Relaxed structures: Fm-3m RbF(100) on Pmc21 InGaN2(100) [wurtzite (11-20)]

2 cells of RbF(100) on 1 of InGaN2(100), with [010] along [001]; the film is strained by +4.7% and −2.5% in the plane and −0.1% along its normal. The learned potential PET-MAD placed the film on the substrate, for up to three pairs of terminations. DFT then relaxed up to 6 Å on each side of the interface, with the rest of the substrate held and the rest of the film rigid, and the same atoms of each slab alone.

The strained slab of Fm-3m RbF(100) alone (14 F and 14 Rb atoms), relaxed in r2SCAN+rVV10:
28
Lattice="5.4497 0 0 0 5.8485 0 0 0 30.24" pbc="T T F"
Rb 5.266 1.439 6.739
Rb 2.541 4.363 6.739
F 2.54 1.438 6.793
F 5.265 4.362 6.793
Rb 2.542 1.438 9.543
F 5.265 1.439 9.512
F 2.541 4.363 9.512
Rb 5.267 4.363 9.543
F 2.543 1.437 12.33
Rb 5.268 1.437 12.33
Rb 2.543 4.362 12.33
F 5.268 4.362 12.33
Rb 2.543 1.437 15.122
F 5.268 1.437 15.122
F 2.543 4.362 15.122
Rb 5.268 4.362 15.122
F 2.543 1.437 17.913
Rb 5.268 1.437 17.913
Rb 2.543 4.362 17.913
F 5.268 4.362 17.913
Rb 2.552 1.447 20.703
F 5.27 1.437 20.734
F 2.545 4.361 20.734
Rb 5.277 4.371 20.703
F 2.541 1.435 23.448
F 5.266 4.359 23.448
Rb 5.267 1.438 23.501
Rb 2.542 4.363 23.501

The interface (14 F, 14 Ga, 14 In, 28 N and 14 Rb atoms), relaxed in r2SCAN+rVV10:
84
Lattice="5.4497 0 0 0 5.8485 0 0 0 56" pbc="T T F"
N 4.89 1.085 7.414
N 2.165 4.765 7.414
In 2.839 0.889 7.522
In 0.112 4.96 7.519
Ga 0.002 1.978 9.031
N 1.946 2.096 9.024
N 4.671 3.754 9.022
Ga 2.727 3.872 9.031
In 2.729 1.014 10.731
N 4.904 1.08 10.73
In 0.004 4.834 10.73
N 2.178 4.769 10.731
Ga 0.007 1.987 12.391
N 1.951 2.085 12.391
N 4.676 3.763 12.391
Ga 2.732 3.862 12.391
In 2.726 1.012 14.061
N 4.896 1.078 14.061
In 0.001 4.837 14.061
N 2.172 4.771 14.061
Ga 0.007 1.987 15.732
N 1.951 2.085 15.732
N 4.676 3.763 15.732
Ga 2.732 3.862 15.732
In 2.726 1.012 17.403
N 4.896 1.078 17.403
In 0.001 4.837 17.403
N 2.172 4.771 17.403
Ga 0.007 1.987 19.073
N 1.951 2.085 19.073
N 4.676 3.763 19.073
Ga 2.732 3.862 19.073
In 2.726 1.012 20.744
N 4.896 1.078 20.744
In 0.001 4.837 20.744
N 2.172 4.771 20.744
Ga 0.007 1.987 22.414
N 1.951 2.085 22.414
N 4.676 3.763 22.414
Ga 2.732 3.862 22.414
In 2.726 1.012 24.085
N 4.896 1.078 24.085
In 0.001 4.837 24.085
N 2.172 4.771 24.085
Ga 2.737 3.844 25.709
Ga 0.008 1.99 25.752
N 1.955 2.071 25.765
N 4.68 3.769 25.762
N 4.881 1.071 27.416
N 2.144 4.78 27.364
In 2.716 0.987 27.477
In 5.435 4.847 27.482
Ga 2.829 3.655 28.759
Ga 0.044 2.091 28.979
N 1.916 2.093 29.106
N 4.631 3.769 29.105
F 5.096 1.29 30.727
Rb 2.502 1.401 31.7
Rb 5.216 4.499 31.692
F 2.478 4.383 31.952
F 2.45 1.434 34.593
Rb 5.177 1.445 34.637
Rb 2.455 4.353 34.61
F 5.178 4.359 34.606
Rb 2.45 1.431 37.393
F 5.175 1.431 37.393
F 2.45 4.356 37.393
Rb 5.175 4.356 37.393
F 2.45 1.431 40.185
Rb 5.175 1.431 40.185
Rb 2.45 4.356 40.185
F 5.175 4.356 40.185
Rb 2.45 1.431 42.977
F 5.175 1.431 42.977
F 2.45 4.356 42.977
Rb 5.175 4.356 42.977
F 2.452 1.431 45.797
Rb 5.184 1.441 45.766
Rb 2.459 4.365 45.766
F 5.177 4.355 45.797
F 5.173 1.429 48.511
F 2.448 4.353 48.511
Rb 2.449 1.432 48.565
Rb 5.174 4.356 48.565
